Relaxed structures from a DFT study of interstitial F at the Σ11 (113)[1-10] symmetric tilt grain boundary in fluorite NiSi2

They can include metastable forms and reference structures, such as a clean host or a free molecule. Learned potentials proposed many of the starting structures, and made any amorphous part.

A slab (FNi42Si84), relaxed in r2SCAN with the first 21 atoms held:
127
Lattice="5.7128 -6.3158 0 5.7128 6.3158 0 0 0 35.05" pbc="T T F"
Ni 3.911 -2.376 16.39
Ni 7.72 -2.376 16.39
Ni 5.816 3.94 16.39
Si 3.719 -0.104 16.989
Si 7.528 -0.104 16.989
Si 5.624 6.212 16.989
Si 3.239 -3.394 18.323
Si 7.047 -3.394 18.323
Si 5.179 -1.893 18.329
Si 8.988 -1.893 18.329
Ni 1.791 0.472 18.328
Ni 5.599 0.472 18.328
Ni 9.408 0.472 18.328
Si 5.143 2.922 18.323
Si 7.084 4.423 18.329
Si 3.718 -0.099 19.673
Si 7.527 -0.099 19.673
Si 5.623 6.217 19.673
Ni 3.9 -2.373 20.252
Ni 7.709 -2.373 20.252
Ni 5.804 3.943 20.252
F 3.748 3.207 5.067
Si 5.825 -2.856 6.535
Si 7.665 3.48 6.475
Si 4.357 3.648 6.489
Ni 1.916 -0.523 6.914
Ni 5.816 -0.532 6.924
Ni 9.701 -0.454 6.954
Si 5.856 1.792 7.142
Si 9.623 1.885 7.12
Si 1.851 1.806 7.196
Si 7.731 0.047 7.945
Si 3.862 0.051 7.884
Si 5.817 -6.174 8.036
Ni 3.833 2.381 8.415
Ni 7.676 2.342 8.564
Ni 5.742 -3.944 8.667
Si 1.941 -1.68 8.816
Si 5.757 -1.661 8.844
Si 9.527 -1.647 8.844
Si 3.832 -3.393 9.722
Si 7.686 -3.398 9.68
Si 5.735 2.894 9.652
Ni 3.835 -1.068 10.023
Ni 5.741 5.204 10.042
Ni 7.661 -1.092 10.065
Si 3.838 1.196 10.418
Si 5.735 -5.156 10.544
Si 7.659 1.173 10.494
Si 1.941 -0.548 11.232
Si 5.742 -0.549 11.23
Si 9.562 -0.548 11.257
Ni 1.953 1.73 11.726
Ni 5.729 1.73 11.705
Ni 9.541 1.729 11.77
Si 3.85 -2.274 12.03
Si 7.665 -2.286 12.046
Si 5.75 4.025 12.035
Si 5.75 -4.027 12.955
Si 3.842 2.284 12.954
Si 7.63 2.285 12.952
Ni 1.943 -1.724 13.207
Ni 5.754 -1.722 13.21
Ni 9.567 -1.726 13.226
Si 1.942 0.536 13.726
Si 5.738 0.538 13.716
Si 9.548 0.534 13.749
Si 3.846 -1.198 14.48
Si 7.654 -1.195 14.482
Si 5.755 5.121 14.484
Ni 5.743 -5.235 14.955
Ni 3.836 1.075 14.956
Ni 7.629 1.08 14.956
Si 5.789 -2.888 15.271
Si 3.885 3.421 15.275
Si 7.69 3.426 15.268
Si 1.91 1.609 16.233
Si 5.712 1.607 16.235
Si 9.522 1.607 16.229
Si 1.896 1.614 20.426
Si 5.704 1.613 20.426
Si 9.513 1.614 20.426
Si 5.775 -2.887 21.382
Si 3.871 3.428 21.382
Si 7.679 3.428 21.382
Ni 5.724 -5.226 21.698
Ni 3.819 1.089 21.699
Ni 7.628 1.09 21.698
Si 3.832 -1.188 22.165
Si 7.641 -1.188 22.164
Si 5.737 5.128 22.164
Si 1.921 0.549 22.939
Si 5.73 0.549 22.939
Si 9.539 0.549 22.939
Ni 1.93 -1.716 23.414
Ni 5.739 -1.716 23.413
Ni 9.547 -1.716 23.413
Si 5.727 -4.015 23.711
Si 3.822 2.3 23.712
Si 7.631 2.3 23.711
Si 3.834 -2.264 24.616
Si 7.643 -2.264 24.616
Si 5.738 4.051 24.616
Ni 1.918 1.76 24.918
Ni 5.727 1.76 24.917
Ni 9.535 1.76 24.917
Si 1.93 -0.529 25.398
Si 5.738 -0.529 25.398
Si 9.547 -0.529 25.398
Si 5.728 -5.103 26.184
Si 3.824 1.212 26.184
Si 7.633 1.213 26.184
Ni 3.834 -1.062 26.527
Ni 7.643 -1.061 26.528
Ni 5.738 5.254 26.527
Si 3.832 -3.352 27.044
Si 7.64 -3.352 27.044
Si 5.736 2.964 27.044
Si 1.925 -1.543 27.978
Si 5.734 -1.544 27.978
Si 9.542 -1.544 27.978
Ni 5.735 -3.907 28.074
Ni 3.831 2.409 28.074
Ni 7.64 2.409 28.074
Si 5.739 -6.202 28.562
Si 3.835 0.114 28.562
Si 7.644 0.114 28.562
